Relaxed structures from a DFT study of SiH(NMe2)3 adsorbed on β-Si3N4(0001) with 6.0 NH2 and 6.0 NH per nm²

They can include metastable forms and reference structures, such as a clean host or a free molecule. Learned potentials proposed many of the starting structures, and made any amorphous part.

A slab (C6H64N72Si46), relaxed in r2SCAN+rVV10 with the first 60 atoms held:
188
Lattice="13.1581 0 0 -6.5791 11.3953 0 0 0 30" pbc="T T F"
H 10.907 0.976 5
H 6.859 1.361 5
H 1.971 1.461 5
H 4.328 4.775 5
H 0.28 5.159 5
H 8.55 5.26 5
H -2.251 8.573 5
H 6.859 8.957 5
H 1.971 9.058 5
H 4.546 1.866 5.36
H -0.657 2.727 5.36
H 9.268 3.005 5.359
H -2.033 5.664 5.36
H 5.922 6.525 5.36
H 2.689 6.803 5.359
H 4.546 9.463 5.36
H -0.657 10.323 5.36
H -3.89 10.602 5.359
N 8.772 0 6.197
Si 10.487 0.212 6.197
Si 7.731 1.379 6.197
Si 1.52 2.207 6.197
N -0.203 2.392 6.197
N 4.609 2.426 6.197
N 8.752 2.779 6.197
N 2.193 3.798 6.197
Si 3.908 4.011 6.197
Si 1.152 5.177 6.197
Si 8.099 6.006 6.197
N -1.97 6.225 6.197
N 6.376 6.191 6.197
N 2.173 6.577 6.197
N -4.386 7.597 6.197
Si -2.672 7.809 6.197
Si 7.731 8.975 6.197
Si 1.52 9.804 6.197
N -0.203 9.989 6.197
N 4.609 10.023 6.197
N -4.406 10.375 6.197
N 4.386 0 7.649
N 10.985 1.02 7.649
N 1.97 1.372 7.649
N 6.782 1.406 7.649
Si 5.059 1.591 7.649
Si -1.152 2.42 7.649
Si 9.251 3.586 7.649
N -2.193 3.799 7.649
N 4.406 4.818 7.649
N 0.203 5.205 7.649
N 8.549 5.171 7.649
Si -1.52 5.389 7.649
Si 5.427 6.218 7.649
Si 2.672 7.384 7.649
N 4.386 7.597 7.649
N -2.173 8.617 7.649
N 1.97 8.969 7.649
N 6.782 9.003 7.649
Si 5.059 9.188 7.649
Si -1.152 10.017 7.649
Si -3.908 11.183 7.649
N 8.772 0 9.133
Si 10.493 0.2 9.102
Si 7.738 1.39 9.102
Si 1.506 2.208 9.102
N -0.22 2.391 9.095
N 4.618 2.413 9.095
N 8.76 2.792 9.095
N 2.193 3.798 9.13
Si 3.914 3.998 9.102
Si 1.159 5.189 9.102
Si 8.085 6.006 9.102
N -1.962 6.212 9.095
N 6.36 6.19 9.095
N 2.181 6.591 9.095
N -4.386 7.597 9.133
Si -2.665 7.797 9.102
Si 7.738 8.987 9.102
Si 1.506 9.804 9.102
N -0.219 9.989 9.095
N 4.617 10.009 9.095
N -4.399 10.389 9.095
N 10.99 1.002 10.558
N 1.95 1.376 10.554
N 6.795 1.42 10.558
Si 5.074 1.589 10.557
Si -1.161 2.408 10.557
Si 9.248 3.601 10.556
N 4.411 4.799 10.555
N 0.217 5.219 10.554
N 8.533 5.174 10.557
Si -1.502 5.386 10.556
Si 5.415 6.204 10.556
Si 2.665 7.398 10.557
N -2.168 8.601 10.557
N 1.951 8.973 10.558
N 6.793 9.015 10.556
Si 5.073 9.182 10.556
Si -1.164 10.007 10.556
Si -3.913 11.2 10.556
N 4.385 0.002 10.65
N -2.191 3.798 10.65
N 4.385 7.595 10.651
N -0.156 2.417 11.94
N 4.564 2.455 11.94
N 8.756 2.724 11.939
N 6.425 6.22 11.935
N -2.021 6.253 11.935
N 2.171 6.523 11.94
N -0.159 10.019 11.94
N 4.56 10.047 11.939
N -4.405 10.316 11.934
Si 10.476 0.225 12.019
Si 7.724 1.363 12.019
Si 1.54 2.207 12.021
Si 3.897 4.028 12.023
Si 1.141 5.159 12.022
Si 8.118 6.007 12.018
Si -2.683 7.825 12.018
Si 7.722 8.957 12.018
Si 1.536 9.806 12.019
N 8.772 0 12.187
N 2.193 3.798 12.184
N -4.386 7.596 12.188
H 4.133 1.82 12.613
H 9.514 2.678 12.62
H -0.49 3.109 12.611
H -2.432 5.619 12.619
H 2.936 6.468 12.613
H 6.082 6.892 12.62
H 4.142 9.414 12.621
H -3.651 10.277 12.618
H -0.498 10.698 12.621
N 10.924 1.126 13.428
N 6.721 1.301 13.428
N 2.106 1.366 13.411
N 4.34 4.936 13.416
N 0.131 5.088 13.413
N 8.675 5.173 13.43
N -2.24 8.725 13.43
N 6.722 8.892 13.43
N 2.092 8.968 13.428
H 11.907 1.332 13.538
H 6.051 2.05 13.54
H 1.779 8.014 13.541
H 1.797 0.415 13.551
H 8.359 4.222 13.558
H 5.318 5.143 13.558
H -0.538 5.83 13.555
H -1.258 8.927 13.558
H 6.056 9.641 13.558
H 10.518 0.782 14.287
H 7.222 1.12 14.287
H 2.164 1.891 14.277
H 3.855 4.717 14.279
H 0.557 4.772 14.276
H 8.593 5.708 14.284
H -2.662 8.386 14.284
H 7.225 8.695 14.284
H 1.998 9.493 14.287
H 4.219 1.283 15.161
H -1.005 3.299 15.152
H 3.342 6.79 15.182
H 0.339 2.169 15.314
H 4.521 3.009 15.361
H 1.693 6.188 15.355
C 4.185 2.11 15.878
C -0.27 2.892 15.855
C 2.63 6.349 15.888
H 2.231 0.267 16.267
H -0.882 5.499 16.315
H 5.198 5.574 16.332
N 2.831 2.283 16.378
N 0.557 3.963 16.388
N 3.149 5.092 16.403
H -0.823 2.365 16.649
H 4.896 1.881 16.688
H 2.457 7.083 16.691
Si 2.178 3.775 16.937
C 2.332 1.07 17.007
C -0.243 4.985 17.044
C 4.434 5.27 17.059
H 1.349 1.238 17.453
H 4.767 4.34 17.524
H 0.394 5.734 17.518
H 3.003 0.714 17.801
H -0.894 4.559 17.821
H 4.391 6.039 17.843
H 2.176 3.763 18.44

A slab (C6H64N72Si46), relaxed in r2SCAN+rVV10 with the first 60 atoms held:
188
Lattice="13.1581 0 0 -6.5791 11.3953 0 0 0 30" pbc="T T F"
H 10.907 0.976 5
H 6.859 1.361 5
H 1.971 1.461 5
H 4.328 4.775 5
H 0.28 5.159 5
H 8.55 5.26 5
H -2.251 8.573 5
H 6.859 8.957 5
H 1.971 9.058 5
H 4.546 1.866 5.36
H -0.657 2.727 5.36
H 9.268 3.005 5.359
H -2.033 5.664 5.36
H 5.922 6.525 5.36
H 2.689 6.803 5.359
H 4.546 9.463 5.36
H -0.657 10.323 5.36
H -3.89 10.602 5.359
N 8.772 0 6.197
Si 10.487 0.212 6.197
Si 7.731 1.379 6.197
Si 1.52 2.207 6.197
N -0.203 2.392 6.197
N 4.609 2.426 6.197
N 8.752 2.779 6.197
N 2.193 3.798 6.197
Si 3.908 4.011 6.197
Si 1.152 5.177 6.197
Si 8.099 6.006 6.197
N -1.97 6.225 6.197
N 6.376 6.191 6.197
N 2.173 6.577 6.197
N -4.386 7.597 6.197
Si -2.672 7.809 6.197
Si 7.731 8.975 6.197
Si 1.52 9.804 6.197
N -0.203 9.989 6.197
N 4.609 10.023 6.197
N -4.406 10.375 6.197
N 4.386 0 7.649
N 10.985 1.02 7.649
N 1.97 1.372 7.649
N 6.782 1.406 7.649
Si 5.059 1.591 7.649
Si -1.152 2.42 7.649
Si 9.251 3.586 7.649
N -2.193 3.799 7.649
N 4.406 4.818 7.649
N 0.203 5.205 7.649
N 8.549 5.171 7.649
Si -1.52 5.389 7.649
Si 5.427 6.218 7.649
Si 2.672 7.384 7.649
N 4.386 7.597 7.649
N -2.173 8.617 7.649
N 1.97 8.969 7.649
N 6.782 9.003 7.649
Si 5.059 9.188 7.649
Si -1.152 10.017 7.649
Si -3.908 11.183 7.649
N 8.771 0 9.132
Si 10.492 0.2 9.102
Si 7.737 1.39 9.103
Si 1.506 2.207 9.103
N -0.219 2.391 9.094
N 4.617 2.413 9.095
N 8.759 2.792 9.094
N 2.193 3.798 9.133
Si 3.914 3.999 9.101
Si 1.159 5.189 9.103
Si 8.085 6.006 9.102
N -1.962 6.211 9.094
N 6.36 6.192 9.093
N 2.18 6.591 9.095
N -4.386 7.597 9.133
Si -2.664 7.797 9.101
Si 7.738 8.988 9.102
Si 1.506 9.805 9.103
N -0.219 9.989 9.095
N 4.618 10.01 9.095
N -4.398 10.39 9.095
N 4.387 0.002 10.65
N 10.99 1.001 10.557
N 1.949 1.377 10.559
N 6.794 1.422 10.559
Si 5.074 1.59 10.559
Si -1.164 2.408 10.555
Si 9.245 3.6 10.556
N 10.963 3.796 10.644
N 4.412 4.803 10.553
N 0.216 5.216 10.557
N 8.529 5.173 10.557
Si -1.504 5.381 10.553
Si 5.415 6.21 10.553
Si 2.665 7.4 10.558
N 4.384 7.599 10.648
N -2.165 8.598 10.556
N 1.95 8.973 10.558
N 6.796 9.019 10.558
Si 5.075 9.185 10.557
Si -1.163 10.007 10.557
Si -3.911 11.2 10.556
N -0.161 2.426 11.936
N 4.556 2.456 11.941
N 8.755 2.724 11.94
N -2.022 6.241 11.934
N 6.426 6.236 11.931
N 2.172 6.523 11.939
N -0.158 10.022 11.939
N 4.563 10.049 11.941
N -4.395 10.315 11.935
Si 10.477 0.227 12.021
Si 7.724 1.363 12.022
Si 1.532 2.208 12.025
Si 3.895 4.032 12.018
Si 1.142 5.16 12.023
Si 8.117 6.007 12.018
Si -2.679 7.816 12.014
Si 7.728 8.958 12.02
Si 1.537 9.807 12.021
N 8.773 0.001 12.185
N 2.192 3.797 12.195
N -4.383 7.595 12.186
H 4.139 1.824 12.624
H 9.513 2.68 12.621
H -0.503 3.101 12.619
H -2.437 5.609 12.617
H 2.931 6.47 12.618
H 6.095 6.929 12.602
H 4.144 9.416 12.622
H -3.641 10.278 12.619
H -0.494 10.706 12.617
N 10.919 1.129 13.429
N 6.719 1.293 13.425
N 2.068 1.353 13.424
N 4.351 4.976 13.394
N 0.137 5.094 13.428
N 8.664 5.171 13.43
N -2.215 8.702 13.425
N 6.729 8.894 13.43
N 2.094 8.975 13.43
H 1.751 0.401 13.531
H 6.035 2.026 13.548
H 5.332 5.214 13.456
H -1.227 8.898 13.517
H 11.899 1.333 13.562
H 8.352 4.218 13.554
H -0.529 5.841 13.561
H 1.79 8.02 13.56
H 6.059 9.638 13.559
H 10.489 0.803 14.283
H 7.202 1.094 14.29
H 2.015 1.861 14.297
H 4.013 4.613 14.274
H 0.627 4.873 14.283
H 8.581 5.702 14.286
H -2.591 8.325 14.284
H 7.227 8.689 14.285
H 2.025 9.508 14.286
H 4.345 2.543 14.89
H -3.43 10.349 15.145
H -0.926 10.382 15.267
H 6.235 3.791 15.372
H 2.453 3.873 15.413
C -3.445 10.807 16.142
H 2.24 0.029 16.223
Si 4.324 1.918 16.233
H 7.643 3.253 16.298
C -1.042 10.815 16.269
N 4.325 0.21 16.375
H 1.038 3.437 16.376
C 6.585 3.541 16.375
C 2.123 3.608 16.42
H 6.411 0.037 16.476
N 2.805 2.418 16.879
N 5.794 2.466 16.935
H -3.516 9.999 16.885
H 6.537 4.452 16.991
H -1.059 9.989 16.994
H 2.291 4.476 17.075
H 1.257 1.724 18.128
C 2.327 1.964 18.169
H 7.261 1.748 18.27
C 6.214 2.08 18.264
H 2.863 1.064 18.474
H 5.6 1.255 18.631
H 2.463 2.726 18.951
H 6.131 2.912 18.978

A slab (C6H64N72Si46), relaxed in r2SCAN+rVV10 with the first 60 atoms held:
188
Lattice="13.1581 0 0 -6.5791 11.3953 0 0 0 30" pbc="T T F"
H 10.907 0.976 5
H 6.859 1.361 5
H 1.971 1.461 5
H 4.328 4.775 5
H 0.28 5.159 5
H 8.55 5.26 5
H -2.251 8.573 5
H 6.859 8.957 5
H 1.971 9.058 5
H 4.546 1.866 5.36
H -0.657 2.727 5.36
H 9.268 3.005 5.359
H -2.033 5.664 5.36
H 5.922 6.525 5.36
H 2.689 6.803 5.359
H 4.546 9.463 5.36
H -0.657 10.323 5.36
H -3.89 10.602 5.359
N 8.772 0 6.197
Si 10.487 0.212 6.197
Si 7.731 1.379 6.197
Si 1.52 2.207 6.197
N -0.203 2.392 6.197
N 4.609 2.426 6.197
N 8.752 2.779 6.197
N 2.193 3.798 6.197
Si 3.908 4.011 6.197
Si 1.152 5.177 6.197
Si 8.099 6.006 6.197
N -1.97 6.225 6.197
N 6.376 6.191 6.197
N 2.173 6.577 6.197
N -4.386 7.597 6.197
Si -2.672 7.809 6.197
Si 7.731 8.975 6.197
Si 1.52 9.804 6.197
N -0.203 9.989 6.197
N 4.609 10.023 6.197
N -4.406 10.375 6.197
N 4.386 0 7.649
N 10.985 1.02 7.649
N 1.97 1.372 7.649
N 6.782 1.406 7.649
Si 5.059 1.591 7.649
Si -1.152 2.42 7.649
Si 9.251 3.586 7.649
N -2.193 3.799 7.649
N 4.406 4.818 7.649
N 0.203 5.205 7.649
N 8.549 5.171 7.649
Si -1.52 5.389 7.649
Si 5.427 6.218 7.649
Si 2.672 7.384 7.649
N 4.386 7.597 7.649
N -2.173 8.617 7.649
N 1.97 8.969 7.649
N 6.782 9.003 7.649
Si 5.059 9.188 7.649
Si -1.152 10.017 7.649
Si -3.908 11.183 7.649
N 8.772 0.001 9.133
Si 10.493 0.2 9.102
Si 7.737 1.391 9.103
Si 1.506 2.208 9.102
N -0.219 2.391 9.094
N 4.618 2.413 9.095
N 8.76 2.792 9.095
N 2.193 3.798 9.132
Si 3.914 3.998 9.101
Si 1.159 5.189 9.102
Si 8.085 6.006 9.103
N -1.963 6.211 9.094
N 6.361 6.19 9.094
N 2.18 6.591 9.094
N -4.386 7.597 9.132
Si -2.665 7.798 9.102
Si 7.738 8.987 9.102
Si 1.506 9.805 9.103
N -0.219 9.989 9.095
N 4.617 10.01 9.095
N -4.399 10.389 9.095
N 10.993 1 10.557
N 1.952 1.376 10.557
N 6.796 1.422 10.559
Si 5.076 1.589 10.558
Si -1.163 2.408 10.555
Si 9.245 3.599 10.558
N 10.964 3.797 10.647
N 4.41 4.803 10.553
N 0.214 5.219 10.555
N 8.53 5.172 10.558
Si -1.506 5.384 10.555
Si 5.415 6.207 10.555
Si 2.666 7.401 10.555
N 4.385 7.596 10.647
N -2.167 8.6 10.556
N 1.951 8.974 10.558
N 6.794 9.017 10.557
Si 5.074 9.183 10.557
Si -1.163 10.007 10.557
Si -3.911 11.199 10.557
N 4.386 0.002 10.651
N -0.154 2.429 11.935
N 4.554 2.458 11.937
N 8.759 2.72 11.941
N -2.021 6.247 11.937
N 6.42 6.22 11.937
N 2.173 6.523 11.935
N -0.158 10.023 11.94
N 4.559 10.044 11.94
N -4.404 10.321 11.939
Si 10.48 0.224 12.021
Si 7.724 1.359 12.026
Si 1.539 2.212 12.018
Si 3.893 4.033 12.016
Si 1.141 5.164 12.018
Si 8.114 6.006 12.02
Si -2.683 7.821 12.016
Si 7.723 8.959 12.02
Si 1.537 9.804 12.023
N 2.191 3.802 12.185
N 8.771 7.595 12.184
N 2.197 11.393 12.194
H 4.128 1.826 12.615
H 9.521 2.674 12.617
H -0.491 3.113 12.612
H -2.437 5.614 12.619
H 2.933 6.474 12.614
H 6.081 6.899 12.618
H 4.139 9.411 12.62
H -3.647 10.274 12.62
H -0.49 10.713 12.613
N 10.95 1.133 13.415
N 6.703 1.296 13.412
N 2.101 1.379 13.427
N 4.324 4.952 13.414
N 0.14 5.095 13.426
N 8.669 5.17 13.429
N -2.238 8.72 13.423
N 6.723 8.889 13.428
N 2.086 8.958 13.427
H 11.933 1.353 13.494
H 6.014 2.03 13.485
H 1.777 8.002 13.53
H -1.257 8.932 13.54
H 1.787 0.427 13.557
H 8.352 4.219 13.555
H 5.302 5.157 13.563
H -0.528 5.84 13.56
H 6.052 9.633 13.56
H 10.581 0.789 14.289
H 7.151 1.132 14.308
H 2.027 1.912 14.282
H 3.87 4.659 14.267
H 0.634 4.882 14.281
H 8.596 5.702 14.286
H -2.648 8.379 14.281
H 7.219 8.681 14.284
H 1.981 9.472 14.291
H 8.906 2.386 15.11
H -0.309 10.72 15.289
H 2.53 11.269 15.286
H 5.213 3.168 15.369
H 4.675 1.496 15.58
H -1.957 10.294 15.743
C 8.468 2.412 16.115
C 4.751 2.464 16.079
H 7.702 3.188 16.127
H -0.629 9.178 16.109
C -0.908 10.241 16.065
C 8.838 0.037 16.338
H 3.73 2.82 16.277
N 7.883 1.124 16.453
H 1.83 10.508 16.725
H 9.269 2.702 16.813
H 9.766 0.241 16.892
N 5.501 2.356 17.312
N -0.703 10.879 17.349
H 6.038 4.404 17.477
Si 6.563 1.035 17.565
C 5.565 3.594 18.055
H -2.599 10.4 18.171
H 4.56 3.936 18.331
C -1.527 10.304 18.393
H -1.307 9.236 18.514
H 6.952 1.147 18.999
H 6.138 3.456 18.973
H -1.335 10.798 19.347

A slab (C6H64N72Si46), relaxed in r2SCAN+rVV10 with the first 60 atoms held:
188
Lattice="13.1581 0 0 -6.5791 11.3953 0 0 0 30" pbc="T T F"
H 10.907 0.976 5
H 6.859 1.361 5
H 1.971 1.461 5
H 4.328 4.775 5
H 0.28 5.159 5
H 8.55 5.26 5
H -2.251 8.573 5
H 6.859 8.957 5
H 1.971 9.058 5
H 4.546 1.866 5.36
H -0.657 2.727 5.36
H 9.268 3.005 5.359
H -2.033 5.664 5.36
H 5.922 6.525 5.36
H 2.689 6.803 5.359
H 4.546 9.463 5.36
H -0.657 10.323 5.36
H -3.89 10.602 5.359
N 8.772 0 6.197
Si 10.487 0.212 6.197
Si 7.731 1.379 6.197
Si 1.52 2.207 6.197
N -0.203 2.392 6.197
N 4.609 2.426 6.197
N 8.752 2.779 6.197
N 2.193 3.798 6.197
Si 3.908 4.011 6.197
Si 1.152 5.177 6.197
Si 8.099 6.006 6.197
N -1.97 6.225 6.197
N 6.376 6.191 6.197
N 2.173 6.577 6.197
N -4.386 7.597 6.197
Si -2.672 7.809 6.197
Si 7.731 8.975 6.197
Si 1.52 9.804 6.197
N -0.203 9.989 6.197
N 4.609 10.023 6.197
N -4.406 10.375 6.197
N 4.386 0 7.649
N 10.985 1.02 7.649
N 1.97 1.372 7.649
N 6.782 1.406 7.649
Si 5.059 1.591 7.649
Si -1.152 2.42 7.649
Si 9.251 3.586 7.649
N -2.193 3.799 7.649
N 4.406 4.818 7.649
N 0.203 5.205 7.649
N 8.549 5.171 7.649
Si -1.52 5.389 7.649
Si 5.427 6.218 7.649
Si 2.672 7.384 7.649
N 4.386 7.597 7.649
N -2.173 8.617 7.649
N 1.97 8.969 7.649
N 6.782 9.003 7.649
Si 5.059 9.188 7.649
Si -1.152 10.017 7.649
Si -3.908 11.183 7.649
N 8.772 0 9.133
Si 10.493 0.2 9.102
Si 7.738 1.39 9.102
Si 1.506 2.208 9.102
N -0.219 2.392 9.095
N 4.618 2.413 9.095
N 8.76 2.792 9.095
N 2.193 3.798 9.13
Si 3.914 3.998 9.103
Si 1.159 5.189 9.102
Si 8.085 6.006 9.102
N -1.963 6.212 9.094
N 6.36 6.19 9.095
N 2.181 6.59 9.095
N -4.386 7.597 9.132
Si -2.665 7.798 9.102
Si 7.738 8.987 9.102
Si 1.506 9.804 9.102
N -0.219 9.989 9.095
N 4.617 10.01 9.095
N -4.399 10.389 9.095
N 4.386 0 10.65
N 10.991 1.002 10.557
N 1.949 1.375 10.555
N 6.795 1.42 10.557
Si 5.074 1.587 10.557
Si -1.163 2.409 10.556
Si 9.247 3.602 10.556
N -2.193 3.799 10.647
N 4.412 4.799 10.558
N 0.215 5.22 10.554
N 8.53 5.174 10.557
Si -1.504 5.386 10.555
Si 5.415 6.205 10.556
Si 2.667 7.398 10.557
N 4.386 7.596 10.649
N -2.168 8.6 10.557
N 1.952 8.972 10.557
N 6.794 9.016 10.557
Si 5.075 9.182 10.556
Si -1.163 10.006 10.557
Si -3.913 11.199 10.556
N -0.16 2.422 11.939
N 4.558 2.45 11.94
N 8.758 2.723 11.938
N 6.423 6.221 11.937
N -2.023 6.251 11.934
N 2.176 6.521 11.94
N -0.156 10.019 11.939
N 4.563 10.047 11.94
N -4.403 10.317 11.935
Si 10.48 0.226 12.02
Si 7.728 1.361 12.017
Si 1.535 2.208 12.02
Si 3.895 4.025 12.023
Si 1.142 5.161 12.019
Si 8.116 6.007 12.019
Si -2.684 7.825 12.018
Si 7.723 8.958 12.019
Si 1.538 9.805 12.02
N 2.19 3.798 12.18
N -4.387 7.596 12.187
N 2.196 11.394 12.185
H 4.129 1.816 12.615
H 9.515 2.679 12.619
H -0.496 3.105 12.618
H -2.436 5.618 12.618
H 2.936 6.469 12.618
H 6.082 6.897 12.619
H 4.146 9.414 12.621
H -3.648 10.275 12.619
H -0.494 10.698 12.62
N 10.923 1.126 13.43
N 6.723 1.299 13.422
N 2.091 1.36 13.416
N 4.346 4.928 13.423
N 0.127 5.103 13.416
N 8.674 5.173 13.428
N -2.24 8.726 13.428
N 6.723 8.893 13.431
N 2.097 8.97 13.429
H 1.774 0.409 13.537
H 6.049 2.044 13.527
H 5.327 5.139 13.541
H -0.538 5.854 13.536
H 11.904 1.331 13.555
H 8.361 4.221 13.558
H 1.786 8.016 13.55
H -1.258 8.928 13.554
H 6.057 9.641 13.56
H 10.503 0.789 14.286
H 7.219 1.122 14.285
H 2.059 1.886 14.279
H 3.92 4.633 14.293
H 0.613 4.885 14.275
H 8.603 5.706 14.284
H -2.66 8.387 14.283
H 7.226 8.692 14.284
H 2.013 9.499 14.285
H 4.341 1.068 15.069
H 1.888 3.822 15.163
H 4.908 2.683 15.523
H 2.446 6.168 15.792
C 4.488 1.753 15.913
H -0.299 3.224 15.937
H 4.154 6.58 15.939
H 2.385 0.119 16.22
Si 2.434 3.526 16.516
C 3.307 6.121 16.463
H 5.23 1.302 16.588
N 3.241 2.015 16.609
N 3.597 4.744 16.818
C -0.276 3.213 17.029
C 2.59 0.802 17.058
H 5.671 4.94 17.128
H 3.081 6.73 17.349
H -0.594 2.212 17.362
H -1.024 3.931 17.388
H 1.645 1.036 17.549
N 1.043 3.558 17.513
C 4.768 4.603 17.655
H 3.222 0.261 17.774
H 4.906 3.56 17.94
H 4.682 5.202 18.573
C 1.145 3.604 18.955
H 2.147 3.92 19.252
H 0.946 2.627 19.422
H 0.426 4.321 19.372
